Relaxed structures from a DFT study of an O vacancy near the interface of amorphous Al2O3 on amorphous InGaZnO4

They can include metastable forms and reference structures, such as a clean host or a free molecule. Learned potentials proposed many of the starting structures, and made any amorphous part.

A reaction's end (Al52Ga20H2In20O157Zn20, charge +2), relaxed in HSE06:
271
Lattice="11 0 0 0 11 0 0 0 25.6374" pbc="T T T"
O 7.531 9.446 0.236
O 0.226 9.892 0.205
Ga 8.285 3.718 0.286
In 2.556 3.957 0.49
Zn 6.891 0.217 0.686
Zn 3.51 0.568 0.684
O 5.659 7.184 0.655
O 8.951 5.303 1.043
In 9.37 9.066 1.034
Ga 5.668 5.301 1.058
In 10.917 6.116 1.103
In 3.546 7.497 1.096
O 1.365 7.702 1.13
O 5.807 3.227 1.17
O 3.816 5.38 1.323
O 9.075 2.676 1.619
Zn 10.991 2.897 1.614
O 0.364 0.951 1.708
O 3.054 2.211 1.681
O 3.278 9.902 1.702
Zn 1.408 9.648 1.79
O 0.901 4.515 2.17
O 5.81 0.315 2.394
O 9.633 7.516 2.506
O 8.746 10.576 2.462
Ga 5.776 2.143 2.576
O 6.377 5.597 2.849
Zn 8.421 5.79 2.882
Ga 10.31 0.314 3.046
O 4.277 7.736 3.092
Ga 2.856 2.07 3.473
Zn 8.853 2.904 3.512
O 0.356 9.738 3.457
In 4.211 9.92 3.545
O 7.131 2.153 3.84
O 1.087 6.743 3.778
O 4.605 2.727 3.917
Ga 10.722 7.968 3.92
Zn 4.994 4.731 3.961
Ga 1.355 4.906 3.965
In 7.333 10.944 4.114
O 9.326 4.601 4.247
O 1.578 3.05 4.277
Zn 2.907 7.143 4.332
In 6.017 7.384 4.273
O 2.919 0.493 4.446
O 10.073 1.474 4.458
O 5.962 9.445 4.5
O 3.221 5.195 4.603
O 7.877 6.967 5.031
Zn 1.467 10.127 5.026
O 2.95 8.912 5.127
Ga 5.856 2.52 5.474
O 6.219 4.348 5.543
O 8.693 10.092 5.473
Zn 0.195 2.929 5.626
O 10.631 8.169 5.713
In 8.309 5.089 5.947
O 6.683 0.976 5.967
O 0.908 4.929 5.964
O 5.008 6.926 6.106
In 9.713 0.56 6.436
In 2.852 4.145 6.449
Zn 2.997 0.989 6.503
In 8.657 8.282 6.549
O 4.306 2.479 6.616
Zn 0.341 6.623 6.688
O 0.699 10.771 6.673
In 3.905 8.44 6.924
O 1.673 2.455 7.047
O 9.85 2.611 7.047
Zn 5.695 5.481 7.309
O 4.203 10.571 7.29
O 9.445 6.394 7.355
O 1.774 7.829 7.578
In 6.472 10.915 7.689
O 7.539 4.467 7.799
O 7.103 8.904 7.824
Ga 0.81 9.409 7.893
O 4.077 4.587 8.103
O 8.514 0.503 8.197
In 8.191 2.629 8.564
Ga 4.518 2.755 8.553
In 0.356 2.889 8.63
O 6.183 1.948 8.682
O 10.141 9.185 8.678
Zn 8.673 5.569 8.98
O 4.235 8.501 9.02
O 5.976 6.249 9.178
Ga 3.949 10.435 9.165
O 2.029 9.907 9.277
O 3.479 1.336 9.437
O 9.667 3.872 9.625
Zn 2.365 7.871 9.56
In 6.322 8.248 9.643
O 10.997 1.179 9.716
O 1.849 3.701 9.839
O 5.774 10.471 9.805
Ga 9.997 7.991 10.107
In 9.392 10.993 10.058
Zn 1.676 0.502 10.228
Ga 4.748 5.346 10.166
O 0.568 7.089 10.208
O 8.401 7.06 10.243
O 4.668 3.512 10.404
Zn 6.24 1.333 10.596
O 8.192 1.655 10.632
O 3.222 6.433 10.651
In 1.351 5.362 10.933
Ga 3.068 2.792 11.038
O 9.828 9.392 11.366
In 9.474 3.031 11.681
O 2.151 1.4 11.828
O 3.323 9.302 11.844
O 5.447 5.954 11.911
O 5.878 8.52 11.929
Zn 7.6 6.229 11.952
Ga 4.24 7.516 11.955
O 5.199 1.235 12.207
O 0.15 4.252 12.193
Zn 4.954 10.335 12.354
O 2.829 4.121 12.466
O 8.219 4.488 12.456
O 10.141 1.271 12.769
Ga 9.83 8.766 13.119
Ga 0.93 1.094 13.154
O 8.269 7.708 13.182
Zn 4.419 4.938 13.29
Al 1.343 3.953 13.424
O 0.554 7.974 13.443
Ga 2.271 8.988 13.351
O 3.306 7.292 13.512
Ga 5.873 1.998 13.705
Ga 6.69 8.457 13.738
O 7.715 2.149 13.878
O 5.832 3.82 13.94
O 6.22 10.203 14.036
O 1.375 10.549 13.96
Al 7.679 3.994 14.061
O 1.082 2.506 14.299
O 1.283 5.243 14.569
O 9.512 9.824 14.569
In 9.184 0.935 14.735
Al 0.76 6.908 14.861
O 7.461 5.53 15.015
O 3.198 9.271 15.04
H 9.153 3.714 15.052
O 5.755 7.615 15.191
O 4.179 5.701 15.271
Al 3.775 7.575 15.339
O 5.216 1.427 15.372
O 10.202 7.073 15.663
Al 1.948 10.328 15.725
Al 6.103 10.905 15.658
H 0.324 4.657 15.768
Al 5.849 5.642 15.822
O 2.944 3.404 15.859
Al 2.608 5.152 15.967
O 2.116 7.003 15.958
Al 1.243 2.429 16.118
Al 9.82 8.866 16.066
O 7.753 0.205 16.217
Al 8.576 6.391 16.153
O 2.148 0.941 16.308
O 10.382 1.766 16.266
Al 4.474 2.717 16.435
O 8.187 8.174 16.37
O 0.453 9.532 16.395
O 0.323 4.059 16.531
Al 9.595 3.327 16.816
O 5.667 4.055 16.757
O 5.498 9.723 16.785
Al 6.491 8.196 16.943
O 8.806 4.971 17.221
O 7.913 2.65 17.306
O 6.66 6.353 17.329
O 4.086 7.636 17.319
Al 7.167 4.188 17.682
O 2.686 10.076 17.651
Al 7.83 0.983 17.806
O 2.47 5.185 17.752
O 4.203 1.879 17.944
Al 4.193 9.29 17.882
O 1.397 2.472 18.083
Al 0.933 9.489 18.127
Al 2.547 0.979 18.172
Al 2.727 6.853 18.241
Al 1.105 4.26 18.526
O 10.105 3.315 18.616
O 1.338 7.856 18.59
O 10.155 8.994 18.583
O 6.401 0.434 18.672
O 9.293 0.676 18.749
O 6.71 8.449 18.72
O 0.841 0.122 18.877
Al 10.822 1.704 18.859
O 0.023 5.625 18.852
Al 9.375 4.933 19.245
Al 7.152 6.727 19.151
O 8.888 6.734 19.293
Al 10.65 7.323 19.272
O 7.367 4.672 19.356
Al 5.046 1.439 19.493
O 4.51 9.299 19.652
Al 9.442 10.181 19.689
Al 6.334 9.898 19.84
O 3.286 0.797 19.893
O 3.435 6.682 19.881
O 1.852 4.176 20.258
O 5.907 6.343 20.358
O 5.909 2.744 20.459
O 7.952 10.116 20.537
O 0.431 1.82 20.553
Al 4.793 7.703 20.736
Al 0.954 0.096 20.782
Al 6.079 4.574 20.807
O 5.516 0.3 20.91
O 2.034 9.667 20.857
O 9.702 4.66 20.975
Al 2.902 5.425 20.986
O 0.036 7.394 20.997
Al 3.72 10.395 20.983
O 10.408 10.298 21.11
Al 1.305 2.986 21.46
O 6.154 8.736 21.459
O 4.315 4.533 21.629
Al 6.537 1.619 21.825
Al 0.007 5.721 21.826
Al 1.61 8.088 21.762
O 3.577 8.178 22.005
O 1.792 6.222 22.099
O 8.197 2.304 22.246
Al 7.539 9.571 22.167
O 7.122 4.814 22.312
Al 8.793 4.141 22.402
O 2.66 2.401 22.498
O 0.982 0.344 22.585
O 0.451 3.965 22.615
O 3.827 10.881 22.783
Al 4.096 3.337 22.922
Al 10.562 10.168 22.901
O 6.955 0.074 23.025
O 9.011 9.033 23.014
O 5.557 2.356 23.139
O 9.762 5.886 23.123
Al 2.437 0.811 23.326
O 0.71 8.755 23.27
O 4.989 6.416 23.632
Al 4.118 7.889 23.639
Al 6.538 5.735 23.715
Al 9.252 7.416 23.772
Al 5.316 10.814 23.754
Al 8.647 1.674 23.858
O 9.948 0.499 24.178
O 9.284 3.495 24.175
O 7.548 7.132 24.196
O 5.342 9.103 24.238
Al 0.07 3.916 24.299
O 4.021 3.452 24.689
O 2.819 8.062 24.794
O 2.114 0.529 24.989
Al 5.684 2.632 25.024
Al 1.019 8.365 25.009
O 6.664 4.586 25.099
O 5.17 0.789 25.25
O 7.472 1.941 25.188
O 0.982 5.116 25.192
O 10.234 7.638 25.24
Al 6.525 8.194 25.192
O 0.541 2.563 25.323
Al 0.393 0.735 25.477

A reaction's end (Al52Ga20H2In20O157Zn20, charge +2), relaxed in HSE06:
271
Lattice="11 0 0 0 11 0 0 0 25.6374" pbc="T T T"
O 7.562 9.461 0.245
O 0.262 9.915 0.212
Ga 8.3 3.731 0.304
In 2.579 3.961 0.492
O 5.663 7.183 0.609
Zn 6.944 0.234 0.729
Zn 3.562 0.58 0.71
O 8.963 5.322 1.043
In 9.402 9.096 1.041
Ga 5.686 5.309 1.05
In 10.935 6.142 1.141
In 3.567 7.508 1.101
O 1.395 7.724 1.141
O 5.857 3.253 1.172
O 3.836 5.387 1.327
O 9.1 2.688 1.627
Zn 0.011 2.913 1.64
O 0.391 0.969 1.724
O 3.079 2.231 1.686
O 3.297 9.915 1.711
Zn 1.429 9.672 1.808
O 0.908 4.53 2.187
O 5.806 0.339 2.396
O 8.736 10.623 2.433
O 9.631 7.543 2.504
Ga 5.776 2.168 2.578
O 6.377 5.626 2.836
Zn 8.414 5.822 2.876
Ga 10.301 0.344 3.04
O 4.282 7.749 3.089
O 0.336 9.758 3.448
Ga 2.845 2.088 3.477
Zn 8.85 2.933 3.515
In 4.209 9.944 3.562
O 7.135 2.174 3.832
O 1.062 6.763 3.759
O 4.594 2.754 3.9
Zn 4.965 4.765 3.935
Ga 10.707 7.993 3.929
Ga 1.338 4.925 3.977
In 7.323 10.977 4.112
O 9.319 4.633 4.235
O 1.575 3.065 4.295
Zn 2.886 7.159 4.3
In 6.013 7.404 4.273
O 2.906 0.509 4.439
O 10.072 1.502 4.449
O 5.963 9.465 4.498
O 3.198 5.222 4.601
O 7.881 7.002 5.003
Zn 1.463 10.157 5.002
O 2.927 8.919 5.104
O 8.699 10.128 5.449
Ga 5.802 2.55 5.464
O 6.187 4.369 5.5
Zn 0.172 2.965 5.637
O 10.62 8.2 5.719
O 6.611 0.994 5.937
O 0.873 4.958 5.947
In 8.271 5.117 5.918
O 5.004 6.946 6.099
In 9.721 0.593 6.422
Zn 2.912 1.018 6.541
In 2.809 4.17 6.455
In 8.639 8.319 6.538
O 4.246 2.496 6.595
Zn 0.295 6.634 6.689
O 0.714 10.801 6.659
In 3.868 8.437 6.904
O 9.802 2.646 7.023
O 1.61 2.503 7.072
Zn 5.664 5.497 7.304
O 9.401 6.416 7.34
O 4.143 10.569 7.26
O 1.743 7.827 7.56
In 6.396 10.928 7.647
O 7.462 4.502 7.748
O 7.052 8.927 7.778
Ga 0.793 9.416 7.86
O 8.446 0.523 8.127
O 4.055 4.611 8.08
In 8.119 2.647 8.483
Ga 4.455 2.773 8.535
O 10.101 9.194 8.602
O 6.123 1.962 8.651
In 0.295 2.994 8.67
Zn 8.595 5.584 8.95
O 4.178 8.5 9.001
Ga 3.88 10.435 9.135
O 5.921 6.253 9.194
O 1.971 9.892 9.285
O 3.404 1.334 9.353
Zn 2.305 7.821 9.529
O 10.932 1.2 9.63
O 9.518 3.881 9.561
In 6.264 8.266 9.589
O 1.832 3.876 9.761
O 5.707 10.475 9.768
Ga 9.946 8.012 10.044
In 9.336 10.994 9.951
Zn 1.613 0.543 10.158
Ga 4.678 5.348 10.177
O 0.484 7.075 10.196
O 8.327 7.126 10.161
O 4.591 3.501 10.383
Zn 6.156 1.335 10.551
O 8.113 1.601 10.6
O 3.166 6.46 10.67
Ga 2.929 2.879 10.984
In 1.239 5.42 11.111
O 9.74 9.428 11.276
In 9.322 2.962 11.616
O 2.128 1.399 11.769
O 0.194 3.682 11.841
Zn 7.486 6.343 11.821
O 5.405 5.964 11.901
Ga 4.212 7.534 11.938
O 5.861 8.527 11.932
O 3.317 9.304 11.905
O 5.267 1.188 12.235
O 8.117 4.562 12.278
O 2.744 4.138 12.428
Zn 4.961 10.321 12.362
O 10.08 1.25 12.836
Ga 9.754 8.865 13.034
Ga 0.903 1.151 13.12
O 8.236 7.734 13.15
Al 1.181 3.909 13.258
Zn 4.182 5.097 13.354
O 0.726 5.543 13.443
O 0.51 8.191 13.372
Ga 2.216 9.054 13.361
O 3.349 7.188 13.51
Ga 5.828 2.013 13.727
O 5.604 3.837 13.791
Al 7.344 4.146 13.769
Ga 6.644 8.434 13.753
O 7.698 2.388 13.961
O 1.441 10.665 13.991
O 6.211 10.182 14.087
H 9.834 4.474 14.203
O 1.162 2.559 14.278
H 9.736 3.793 14.499
Al 0.62 6.831 14.545
O 9.473 9.896 14.51
In 9.152 1.007 14.74
O 7.415 5.479 14.936
O 3.019 9.122 15.098
O 5.753 7.559 15.221
O 5.251 1.427 15.398
O 4.108 5.643 15.426
O 10.136 7.12 15.439
Al 3.599 7.425 15.352
O 1.912 6.657 15.694
Al 1.896 10.349 15.75
Al 6.124 10.9 15.699
Al 5.81 5.654 15.849
O 3.011 3.37 15.909
Al 9.828 8.874 15.92
Al 8.577 6.419 15.998
O 10.412 1.994 16.126
Al 1.317 2.502 16.092
O 7.778 0.258 16.219
Al 2.445 5.018 16.219
O 8.207 8.194 16.326
O 2.105 0.955 16.355
O 0.388 9.572 16.432
Al 4.541 2.72 16.475
O 0.656 4.199 16.517
O 5.769 4.024 16.733
O 5.492 9.695 16.795
Al 9.885 3.488 16.925
Al 6.53 8.194 16.919
O 8.912 4.998 17.01
O 8.107 2.701 17.296
O 6.726 6.336 17.305
O 3.926 7.616 17.301
Al 7.307 4.212 17.598
O 2.674 10.088 17.661
Al 7.905 1.052 17.811
Al 4.163 9.261 17.87
O 4.241 1.866 17.965
O 2.592 5.19 17.959
Al 2.569 0.979 18.203
O 1.446 2.463 18.183
Al 0.921 9.498 18.162
Al 2.767 6.849 18.427
Al 1.142 4.268 18.577
O 1.365 7.858 18.592
O 6.47 0.459 18.651
O 10.225 3.385 18.684
O 6.755 8.435 18.692
O 10.207 9.006 18.71
O 9.366 0.73 18.76
O 0.864 0.127 18.943
O 0.056 5.648 18.899
Al 10.9 1.731 18.954
Al 7.208 6.722 19.13
O 7.491 4.668 19.301
O 8.932 6.738 19.349
Al 10.689 7.342 19.326
Al 9.433 4.966 19.374
Al 5.089 1.418 19.505
O 4.557 9.273 19.634
Al 9.496 10.238 19.728
Al 6.382 9.895 19.811
O 3.336 0.761 19.916
O 3.477 6.717 20.025
O 5.951 6.311 20.314
O 1.862 4.218 20.35
O 5.973 2.738 20.456
O 7.987 10.144 20.528
O 0.463 1.832 20.642
Al 0.993 0.099 20.837
Al 6.133 4.558 20.797
Al 4.878 7.697 20.789
O 5.577 0.28 20.903
O 2.042 9.655 20.869
O 0.109 7.369 21.046
Al 3.752 10.336 21.012
O 9.773 4.648 21.061
Al 2.95 5.424 21.089
O 10.421 10.354 21.174
O 6.244 8.709 21.443
Al 1.347 3.002 21.527
O 4.376 4.509 21.646
Al 6.59 1.607 21.825
Al 1.653 8.105 21.809
Al 0.088 5.723 21.911
O 3.658 8.309 22.017
O 1.877 6.265 22.206
Al 7.595 9.584 22.16
O 8.238 2.314 22.265
O 7.165 4.829 22.304
O 2.707 2.398 22.525
Al 8.822 4.143 22.455
O 1.042 0.33 22.634
O 0.536 4 22.687
O 3.886 10.906 22.798
Al 4.15 3.318 22.936
Al 10.598 10.184 22.949
O 7.012 0.082 23.028
O 9.049 9.041 23.035
O 5.604 2.335 23.145
O 9.813 5.894 23.18
O 0.741 8.765 23.299
Al 2.496 0.814 23.359
O 5.026 6.464 23.527
Al 4.161 7.939 23.649
Al 6.56 5.758 23.699
Al 9.285 7.428 23.8
Al 5.371 10.848 23.77
Al 8.681 1.678 23.876
O 9.988 0.519 24.205
O 9.319 3.503 24.197
O 7.577 7.142 24.201
O 5.391 9.134 24.245
Al 0.093 3.951 24.351
O 4.067 3.464 24.696
O 2.857 8.082 24.8
O 2.162 0.555 25.021
Al 5.726 2.645 25.034
Al 1.053 8.377 25.032
O 6.678 4.599 25.076
O 7.508 1.956 25.201
O 1.009 5.151 25.231
Al 6.564 8.214 25.195
O 5.217 0.808 25.27
O 10.261 7.66 25.266
O 0.586 2.59 25.35
Al 0.44 0.759 25.498
